Relaxed crystal structures

CaPt2Ge2 (P4/nmm), relaxed in r2SCAN:
{"group": "P4/nmm", "origin": 2, "cell": {"a": 4.319, "c": 20.233}, "sites": [["Ca", "2c", 0.25, 0.25, 0.8756], ["Ca", "2c", 0.25, 0.25, 0.3757], ["Pt", "2a", 0.75, 0.25, 0], ["Pt", "4f", 0.75, 0.25, 0.2495], ["Pt", "2c", 0.25, 0.25, 0.5629], ["Ge", "2c", 0.25, 0.25, 0.0628], ["Ge", "2c", 0.25, 0.25, 0.1882], ["Ge", "2c", 0.25, 0.25, 0.6846], ["Ge", "2b", 0.75, 0.25, 0.5]]}

CaSc2Ge2 (I4/mmm), relaxed in r2SCAN:
{"group": "I4/mmm", "cell": {"a": 4.475, "c": 11.778}, "sites": [["Ca", "2a", 0, 0, 0], ["Sc", "4d", 0, 0.5, 0.25], ["Ge", "4e", 0, 0, 0.3877]]}
